Relaxed structures: R-3m Ca2AsI(10-14) on Fd-3m Ge(100)

2 cells of Ca2AsI(10-14) on 5 of Ge(100), with [1-210] along [01-3]; the film is strained by +2.3% and −0.2% in the plane and −0.3% along its normal. The learned potential PET-MAD placed the film on the substrate, for up to three pairs of terminations. DFT then relaxed up to 6 Å on each side of the interface, with the rest of the substrate held and the rest of the film rigid, and the same atoms of each slab alone.

The interface (12 As, 24 Ca, 80 Ge, 10 H and 12 I atoms), relaxed in r2SCAN+rVV10:
138
Lattice="4.0008 8.0016 0 -8.0016 4.0008 0 0 0 53.76" pbc="T T F"
H -2.807 2.016 6.774
H -1.188 2.007 6.779
H -6.807 6.016 6.774
H -5.189 6.008 6.779
H -2.807 6.016 6.774
H -1.188 6.008 6.779
H 1.194 6.016 6.774
H 2.812 6.008 6.779
H -2.807 10.017 6.774
H -1.188 10.009 6.779
Ge -3.996 2.009 7.719
Ge 0.005 2.009 7.719
Ge -3.996 6.01 7.719
Ge 0.005 6.01 7.719
Ge -3.996 10.011 7.719
Ge 0.003 0.008 9.096
Ge -3.997 4.009 9.096
Ge 0.003 4.009 9.096
Ge -3.997 8.01 9.096
Ge 0.003 8.01 9.096
Ge -5.998 4.005 10.505
Ge -1.997 4.005 10.505
Ge 2.004 4.005 10.505
Ge -1.997 8.006 10.505
Ge 2.004 8.006 10.505
Ge -1.999 2.005 11.926
Ge -6 6.005 11.926
Ge -1.999 6.005 11.926
Ge 2.001 6.005 11.926
Ge -2 10.006 11.926
Ge -4.001 2 13.343
Ge 0 2 13.343
Ge -4.001 6.001 13.343
Ge 0 6.001 13.343
Ge -4.001 10.002 13.343
Ge 0 0 14.757
Ge -4.001 4.001 14.757
Ge 0 4.001 14.757
Ge -4.001 8.002 14.757
Ge 0 8.002 14.757
Ge -6.001 4.001 16.172
Ge -2 4.001 16.172
Ge 2 4.001 16.172
Ge -2 8.002 16.172
Ge 2 8.002 16.172
Ge -2 2 17.586
Ge -6.001 6.001 17.586
Ge -2 6.001 17.586
Ge 2 6.001 17.586
Ge -2 10.002 17.586
Ge -4.001 2 19.001
Ge 0 2 19.001
Ge -4.001 6.001 19.001
Ge 0 6.001 19.001
Ge -4.001 10.002 19.001
Ge 0 0 20.415
Ge -4.001 4.001 20.415
Ge 0 4.001 20.415
Ge -4.001 8.002 20.415
Ge 0 8.002 20.415
Ge -6.001 4.001 21.83
Ge -2 4.001 21.83
Ge 2 4.001 21.83
Ge -2 8.002 21.83
Ge 2 8.002 21.83
Ge -2 2 23.244
Ge -6.001 6.001 23.244
Ge -2 6.001 23.244
Ge 2 6.001 23.244
Ge -2 10.002 23.244
Ge -3.995 6.088 24.619
Ge -0.011 2.019 24.7
Ge 0.015 5.938 24.659
Ge -0.005 9.959 24.655
Ge -4.01 10.067 24.659
Ge -4.039 4.047 25.921
Ge -3.998 8.082 26.048
Ge -0.04 7.917 26.088
Ge -0.006 0.039 26.154
Ge 0.013 3.989 26.177
Ge -5.929 3.975 27.456
Ge -2.11 4.129 27.478
Ge -2.049 7.935 27.507
Ge 1.99 7.886 27.603
Ge -5.924 8.011 27.556
Ge -3.053 2.04 28.298
Ge -5.396 5.951 28.844
Ge -1.475 9.963 28.791
Ge -2.604 6.011 29.001
Ge 1.616 5.905 29.067
Ca 2.545 8.584 30.835
As -6.696 5.82 31.043
As -4.826 9.783 31.163
Ca 0.302 4.678 31.267
Ca -3.915 6.954 31.511
Ca -2.011 10.883 31.531
I -2.698 3.509 31.64
I -0.594 7.781 31.707
Ca -6.556 5.724 34.131
Ca -4.646 9.738 34.164
As -3.915 6.891 34.427
As -1.967 10.902 34.444
I 0.148 4.79 34.52
I 2.222 8.84 34.514
Ca -3.236 4.018 34.705
Ca -1.227 8.071 34.711
Ca -3.707 6.786 37.346
Ca -1.706 10.787 37.346
As -3.017 3.94 37.573
I -7.018 5.941 37.572
As -1.017 7.941 37.573
I -5.018 9.942 37.572
Ca -0.325 5.096 37.799
Ca 1.675 9.096 37.799
Ca -2.802 3.833 40.464
Ca -0.802 7.834 40.464
As -0.112 4.988 40.691
I -4.114 6.989 40.691
As 1.888 8.989 40.691
I -2.113 10.99 40.691
Ca 0.579 2.143 40.917
Ca 2.58 6.144 40.917
Ca 0.093 4.886 43.604
Ca 2.093 8.887 43.604
I -3.214 4.036 43.744
I -1.214 8.037 43.744
As 0.783 2.037 43.797
As 2.784 6.038 43.797
Ca -4.524 7.19 44.009
Ca -2.524 11.191 44.009
Ca -6.984 5.914 46.672
Ca -4.983 9.915 46.672
Ca -3.693 4.272 46.927
As -4.288 7.07 46.912
Ca -1.692 8.273 46.927
As -2.288 11.071 46.912
I -0.359 5.108 46.969
I 1.641 9.109 46.969

The strained slab of R-3m Ca2AsI(10-14) alone (12 As, 24 Ca and 12 I atoms), relaxed in r2SCAN+rVV10:
48
Lattice="4.0008 8.0016 0 -8.0016 4.0008 0 0 0 28.8" pbc="T T F"
Ca -1.48 0.78 6.6
I -2.826 3.939 6.569
Ca 0.518 4.778 6.601
As -6.887 5.981 6.616
I -0.83 7.943 6.573
As -4.891 9.985 6.619
Ca -6.197 3.132 6.856
Ca -4.192 7.138 6.856
Ca -6.644 5.861 9.519
Ca -4.646 9.861 9.521
As -5.958 3.015 9.731
As -3.956 7.016 9.731
I -1.967 1.01 9.781
I 0.034 5.009 9.782
Ca -3.265 4.166 9.919
Ca -1.264 8.169 9.92
Ca -5.748 2.905 12.607
Ca -3.748 6.906 12.607
I 0.942 2.06 12.833
As -3.059 4.06 12.834
I 2.942 6.061 12.833
As -1.058 8.061 12.834
Ca -2.367 1.215 13.06
Ca -0.367 5.216 13.06
Ca -2.843 3.954 15.726
Ca -0.843 7.954 15.726
As -2.154 1.107 15.953
I -6.155 3.108 15.952
As -0.154 5.108 15.953
I -4.155 7.109 15.952
Ca 0.538 2.263 16.179
Ca 2.538 6.264 16.179
Ca -1.949 1.005 18.865
Ca 0.052 5.006 18.865
I -3.256 4.156 19.005
I -1.255 8.157 19.005
As 0.742 2.157 19.059
As 2.743 6.158 19.059
Ca -6.566 3.309 19.27
Ca -4.565 7.31 19.27
Ca 0.977 2.034 21.933
Ca 2.977 6.034 21.933
I -2.401 1.227 22.231
As -6.33 3.189 22.174
Ca -3.734 4.392 22.189
I -0.4 5.228 22.231
As -4.329 7.19 22.174
Ca -1.734 8.393 22.189
